Relaxed surfaces of NiGe2SnAs4 (I-42m)

Miller indices refer to the conventional cell with roughly a = 5.6 Å, c = 11.2 Å. A slab's termination, or an adsorbate's site, needn't be the most stable one. Unless it was free, the lattice is the bulk crystal's, which may come from another functional.

A (112) slab (12 As, 6 Ge, 3 Ni and 3 Sn atoms), relaxed in RPBE with the first 15 atoms held:
24
Lattice="7.1609 0 0 0 8.2793 0 0 0 22.1075" pbc="T T F"
Ge 3.443 2.112 5.673
Sn 6.997 4.14 5.667
Ge 3.443 6.167 5.673
As 4.668 0 6.585
Ni 6.979 0 6.562
As 1.108 1.888 6.771
As 1.108 6.392 6.771
As 4.54 4.14 6.917
Sn 4.768 0 9.268
Ge 1.187 2.07 9.268
Ni 4.768 4.14 9.268
Ge 1.187 6.209 9.268
As 2.563 4.14 9.951
As 5.913 2.308 10.079
As 5.913 5.971 10.079
As 2.267 0 10.413
Ge 5.97 2.056 12.619
Ge 5.97 6.223 12.619
Ni 2.398 0 12.687
Sn 2.47 4.14 12.696
As 0.174 0 13.336
As 3.633 1.828 13.511
As 3.633 6.451 13.511
As 7.068 4.14 13.676

A (112) slab with H added as an adsorbate (12 As, 6 Ge, 1 H, 3 Ni and 3 Sn atoms), relaxed in RPBE with the first 12 atoms held:
25
Lattice="7.1609 0 0 0 8.2793 0 0 0 22.1075" pbc="T T F"
As 7.078 4.14 5.933
As 3.64 1.819 6.116
As 3.64 6.46 6.116
As 0.2 0 6.305
Sn 2.48 4.14 6.914
Ni 2.414 0 6.978
Ge 5.983 2.054 6.991
Ge 5.983 6.225 6.991
As 2.288 0 9.268
As 5.913 2.308 9.528
As 5.913 5.971 9.528
As 2.563 4.14 9.657
Ge 1.149 2.1 10.295
Ni 4.757 4.146 10.348
Ge 1.158 6.177 10.313
Sn 4.811 8.275 10.372
As 4.623 4.167 12.686
As 1.015 1.887 12.79
As 1.122 6.323 12.819
As 4.741 8.199 13.055
Ni 7.034 8.213 13.133
Ge 3.434 2.058 13.505
Sn 7.043 4.129 14.027
Ge 3.403 6.115 13.972
H 3.354 2.12 15.073

A (112) slab with H added as an adsorbate (12 As, 6 Ge, 1 H, 3 Ni and 3 Sn atoms), relaxed in RPBE with the first 15 atoms held:
25
Lattice="7.1609 0 0 0 8.2793 0 0 0 22.1075" pbc="T T F"
Ge 3.443 2.112 5.673
Sn 6.997 4.14 5.667
Ge 3.443 6.167 5.673
As 4.668 0 6.585
Ni 6.979 0 6.562
As 1.108 1.888 6.771
As 1.108 6.392 6.771
As 4.54 4.14 6.917
Sn 4.768 0 9.268
Ge 1.187 2.07 9.268
Ni 4.768 4.14 9.268
Ge 1.187 6.209 9.268
As 2.563 4.14 9.951
As 5.913 2.308 10.079
As 5.913 5.971 10.079
As 2.297 0 10.403
Ge 5.802 2.124 12.614
Ge 5.803 6.156 12.614
Ni 2.332 0 12.708
Sn 2.315 4.14 12.678
As 0.022 0 13.234
As 3.476 1.856 13.498
As 3.477 6.423 13.498
As 6.943 4.14 13.712
H 6.833 0 14.732

A (112) slab (12 As, 6 Ge, 3 Ni and 3 Sn atoms), relaxed in RPBE with the first 12 atoms held:
24
Lattice="7.1609 0 0 0 8.2793 0 0 0 22.1075" pbc="T T F"
As 7.078 4.14 5.933
As 3.64 1.819 6.116
As 3.64 6.46 6.116
As 0.2 0 6.305
Sn 2.48 4.14 6.914
Ni 2.414 0 6.978
Ge 5.983 2.054 6.991
Ge 5.983 6.225 6.991
As 2.288 0 9.268
As 5.913 2.308 9.528
As 5.913 5.971 9.528
As 2.563 4.14 9.657
Ge 1.143 2.092 10.307
Ge 1.143 6.186 10.306
Sn 4.815 0 10.414
Ni 4.754 4.139 10.391
As 4.371 4.134 12.709
As 0.996 1.872 12.796
As 0.997 6.397 12.797
Ni 6.848 8.273 13.008
As 4.541 8.275 13.086
Sn 6.873 4.133 13.84
Ge 3.292 2.109 13.97
Ge 3.294 6.161 13.97

A (112) slab (16 As, 8 Ge, 4 Ni and 4 Sn atoms), relaxed in r2SCAN+rVV10 with the first 16 atoms held:
32
Lattice="6.9732 0 0 0 8.0451 0 0 0 25.1779" pbc="T T F"
Sn 4.653 0 10.426
Ge 1.166 2.011 10.426
Ni 4.653 4.023 10.426
Ge 1.166 6.034 10.426
As 2.505 4.023 11.088
As 5.774 2.243 11.217
As 5.774 5.802 11.217
As 2.238 0 11.466
Ni 2.332 0 13.712
Ge 5.819 2.011 13.712
Sn 2.332 4.023 13.712
Ge 5.819 6.034 13.712
As 0.185 0 14.374
As 3.453 1.78 14.503
As 3.453 6.265 14.503
As 6.891 4.023 14.752
Ge 3.287 2.065 6.908
Sn 6.75 4.023 6.883
Ge 3.287 5.98 6.908
As 4.482 0 7.797
Ni 6.736 0 7.841
As 1.016 1.855 8
As 1.016 6.19 8
As 4.357 4.023 8.147
Sn 0.072 0 17.035
Ge 3.515 2.038 16.982
Ni 0.016 4.023 16.984
Ge 3.515 6.007 16.982
As 4.828 4.023 17.709
As 1.225 2.252 17.806
As 1.225 5.793 17.806
As 4.559 0 18.026

A (001) slab (24 As, 12 Ge, 6 Ni and 6 Sn atoms), relaxed in r2SCAN+rVV10 with the first 24 atoms held:
48
Lattice="5.6887 0 0 0 11.3774 0 0 0 29.9958" pbc="T T F"
As 4.103 1.586 11.464
As 1.586 4.103 11.464
As 4.103 7.275 11.464
As 1.586 9.791 11.464
Sn 0 0 12.836
Ni 2.844 2.844 12.836
Sn 0 5.689 12.836
Ni 2.844 8.533 12.836
As 1.586 1.586 14.208
As 4.103 4.103 14.208
As 1.586 7.275 14.208
As 4.103 9.791 14.208
Ge 2.844 0 15.684
Ge 0 2.844 15.684
Ge 2.844 5.689 15.684
Ge 0 8.533 15.684
As 4.43 1.258 17.16
As 1.258 4.43 17.16
As 4.43 6.947 17.16
As 1.258 10.119 17.16
Ni 0 0 18.532
Sn 2.844 2.844 18.532
Ni 0 5.689 18.532
Sn 2.844 8.533 18.532
Sn 1.809 3.793 7.09
Sn 4.107 7.59 7.264
Ni 0.092 5.63 7.741
As 4.538 10.168 8.233
As 1.667 7.055 8.433
As 1.282 1.382 8.465
As 4.217 4.212 8.485
Ni 0.694 10.666 9.545
Ge 2.959 0.025 9.812
Ge 0.035 8.412 9.812
Ge 5.676 2.81 9.983
Ge 2.9 5.64 10.018
As 1.214 1.217 19.93
As 4.473 4.474 19.93
As 1.217 6.902 19.93
As 4.471 10.165 19.931
Ge 2.841 0 21.42
Ge 5.688 2.844 21.418
Ge 2.844 5.689 21.419
Ge 5.686 8.533 21.417
As 3.736 1.952 22.844
As 1.952 3.734 22.843
As 3.732 7.643 22.843
As 1.949 9.424 22.845

A (111) slab (24 As, 12 Ge, 6 Ni and 6 Sn atoms), relaxed in r2SCAN+rVV10 with the first 19 atoms held:
48
Lattice="8.0451 0 0 -4.0225 12.0813 0 0 0 25.4206" pbc="T T F"
As 0 3.33 10.695
Ni 0 10.742 10.933
Sn 4.023 10.742 10.933
As -1.78 12.036 11.39
As 1.78 12.036 11.39
Ge -2.011 7.387 11.881
Ge 2.011 7.387 11.881
As 0 8.856 12.154
As 4.023 8.701 12.591
Ni 0 4.032 12.83
Sn 4.023 4.032 12.83
As 1.78 5.326 13.286
As 6.265 5.326 13.286
Ge 2.011 0.677 13.778
Ge 6.034 0.677 13.778
As 0 2.145 14.051
As 4.023 1.991 14.488
Sn 0 9.403 14.726
Ni 4.023 9.403 14.726
As 1.788 1.084 7.709
As 6.257 1.084 7.709
Ge -2.002 8.352 7.8
Ge 2.002 8.352 7.8
Sn 0 11.902 8.42
Ni 4.023 11.944 8.439
As 4.023 9.691 8.489
Sn 0 5.142 8.697
As 0 9.41 8.926
As -2.175 6.568 9.568
As 2.175 6.568 9.568
Ni 4.023 5.344 9.683
Ge 1.885 1.921 9.964
Ge 6.16 1.921 9.964
As 4.023 3.231 10.315
As -2.235 10.749 15.176
As 2.235 10.749 15.176
Ge 2.053 6.073 15.649
Ge 5.992 6.073 15.649
As 4.023 7.552 15.998
As 0 7.345 16.393
Sn 0 2.877 16.593
Ni 4.023 2.882 16.552
As 2.216 4.182 17.177
As 5.829 4.182 17.177
As 4.023 0.917 17.64
Ge -1.98 11.502 17.553
Ge 1.98 11.502 17.553
As 0 0.741 18.151

A (103) slab (32 As, 16 Ge, 8 Ni and 8 Sn atoms), relaxed in r2SCAN+rVV10:
64
Lattice="5.6887 0 0 0 20.519 0 0 0 26.9133" pbc="T T F"
As 1.467 2.074 7.626
As 1.638 6.016 7.641
As 3.931 12.345 7.902
As 4.175 16.593 8.061
As 4.96 20.386 8.673
Ge 0.799 4.132 8.809
Sn 2.591 18.636 8.803
As 1.651 10.108 8.928
Ge 3.419 14.487 8.891
Ge 3.371 1.724 9.073
Ni 1.446 0.417 9.349
Sn 0.575 7.637 9.302
Ge 5.639 11.902 9.52
As 4.117 3.957 9.825
As 1.082 14.123 9.948
Ni 2.342 5.608 10.025
Ni 5.126 15.753 10.107
As 3.926 7.29 10.643
As 0.975 17.45 10.657
Ge 2.792 9.545 11.041
Ge 5.578 19.668 11.002
As 1.42 1.028 11.6
As 4.314 11.417 11.698
Sn 5.467 3.103 11.94
Sn 2.522 13.402 12.049
As 1.405 5.208 12.113
As 4.141 15.48 12.157
Ge 5.488 7.052 12.64
Ge 2.502 17.295 12.612
As 3.796 19.462 12.805
As 1.094 9.226 12.878
Ni 2.717 0.825 13.408
Ni 5.561 11.027 13.505
As 3.938 2.627 14.035
As 0.952 12.91 14.108
Ge 2.644 4.801 14.274
Ge 5.347 15.077 14.301
As 4.249 6.645 14.801
As 1.296 16.891 14.757
Sn 5.367 18.97 14.864
Sn 2.622 8.749 14.974
As 1.469 0.435 15.215
As 4.265 10.825 15.314
Ge 5.637 2.308 15.872
Ge 2.734 12.704 15.912
As 1.082 4.563 16.27
As 3.82 14.921 16.256
Ni 2.281 16.619 16.807
Ni 5.186 6.245 16.888
As 3.926 18.249 16.965
As 1.273 7.895 17.088
Ge 2.795 20.47 17.394
Sn 3.419 4.216 17.611
Ni 4.29 11.436 17.565
Ge 0.527 10.129 17.84
As 4.496 1.745 17.985
Ge 0.575 17.885 18.022
Ge 3.643 7.72 18.104
Sn 5.435 13.736 18.11
As 2.116 11.986 18.24
As 1.33 15.779 18.852
As 1.087 20.027 19.011
As 4.483 5.837 19.272
As 4.312 9.779 19.288

A (110) slab (24 As, 12 Ge, 6 Ni and 6 Sn atoms), relaxed in r2SCAN+rVV10:
48
Lattice="8.0451 0 0 0 11.392 0 0 0 26.3476" pbc="T T F"
As 1.728 9.922 7.427
As 6.317 9.922 7.427
Sn 4.023 10.959 8.364
Ni 0 11.094 8.363
Ge 2.045 3.283 8.878
Ge 6 3.283 8.878
As 4.023 7.023 8.914
As 0 1.824 9.111
Ge 1.92 8.384 9.3
Ge 6.125 8.384 9.3
As 0 6.831 9.357
As 4.023 1.844 9.525
Sn 0 11.28 11.003
Ni 4.023 11.367 10.982
As 1.786 4.342 11.155
As 6.26 4.342 11.155
Sn 4.023 5.735 11.181
Ni 0 5.705 11.315
As 2.268 9.908 11.254
As 5.777 9.908 11.254
As 4.023 1.312 12.854
Ge 2.033 2.832 13.066
Ge 6.012 2.832 13.066
As 0 7.075 13.076
As 0 1.379 13.271
Ge 2.033 8.528 13.282
Ge 6.012 8.528 13.282
As 4.023 7.008 13.494
Ni 0 0.009 15.032
As 2.268 4.212 15.093
As 5.777 4.212 15.093
Sn 4.023 0.04 15.167
As 1.786 10.038 15.193
As 6.26 10.038 15.193
Sn 0 5.584 15.344
Ni 4.023 5.671 15.366
As 4.023 7.54 16.822
As 0 1.135 16.99
Ge 1.92 2.688 17.047
Ge 6.125 2.688 17.047
As 0 7.52 17.237
As 4.023 1.327 17.433
Ge 2.045 8.979 17.47
Ge 6 8.979 17.47
Sn 4.023 5.263 17.983
Ni 0 5.398 17.985
As 1.728 4.226 18.92
As 6.317 4.226 18.92
